Relaxed point defects in BaIrO2 (Cmcm)

Each is one defect in a periodic cell, named by the atoms that it adds and removes. Nearby atoms may have rearranged, and its site needn't be the most stable one. Unless it was free, the lattice is the bulk crystal's, which may come from another functional.

One O vacancy (Ba16Ir16O31, net moment 0.1 μB), relaxed in r2SCAN:
63
Lattice="0 0 10.3299 -8.531 4.7054 -5.1649 -14.2183 -4.7054 -15.4948" pbc="T T T"
O -18.341 -0.814 -16.872
Ir -17.043 -0.039 -15.401
O -15.506 -3.858 -14.204
Ba -19.952 -1.45 -14.204
O -18.479 0.821 -14.204
Ir -17.043 -0.039 -13.006
O -15.734 -0.842 -11.69
Ba -11.367 -3.271 -11.577
O -12.671 -0.872 -11.598
O -18.341 -0.814 -11.536
Ba -14.195 1.445 -11.496
Ir -14.232 -4.696 -10.328
Ir -16.993 0.048 -10.344
O -15.531 -3.82 -9.039
O -12.932 -3.827 -9.039
Ba -19.853 -1.411 -9.039
Ba -14.209 -1.445 -9.039
O -18.282 0.891 -9.039
O -15.688 0.928 -9.039
O -12.646 0.873 -9.039
Ir -14.232 -4.696 -7.749
Ir -16.993 0.048 -7.733
Ir -11.349 -0.005 -7.749
Ba -14.195 1.445 -6.581
Ba -11.367 -3.271 -6.5
O -12.671 -0.872 -6.48
Ba -8.529 1.433 -6.466
O -9.835 3.84 -6.454
O -10.071 -0.867 -6.434
O -6.981 -0.865 -6.435
O -15.734 -0.842 -6.387
Ir -11.398 0 -5.166
O -12.898 -3.863 -3.874
Ba -14.18 -1.461 -3.874
Ba -8.531 -1.407 -3.874
O -12.719 0.859 -3.874
O -10.103 0.873 -3.874
O -6.972 0.897 -3.874
Ba -11.392 3.258 -3.874
Ir -11.398 0 -2.581
Ir -5.673 0.026 -2.584
Ir -8.518 4.69 -2.58
O -10.071 -0.867 -1.313
O -6.981 -0.865 -1.313
O -4.375 -0.85 -1.296
Ba -8.529 1.433 -1.281
Ba -2.836 1.465 -1.254
O -9.835 3.84 -1.293
O -7.229 3.836 -1.267
Ir -11.349 -0.005 0.001
Ir -5.694 -0.017 -0.001
Ba -8.554 -1.511 1.291
O -7.01 0.82 1.291
O -10.04 0.854 1.291
O -4.398 0.863 1.291
Ba -11.352 3.289 1.291
Ir -5.694 -0.017 2.584
Ba -2.836 1.465 3.836
O -7.229 3.836 3.85
O -4.375 -0.85 3.878
Ir -5.673 0.026 5.166
Ir -8.518 4.69 5.163
O -4.369 0.889 6.456
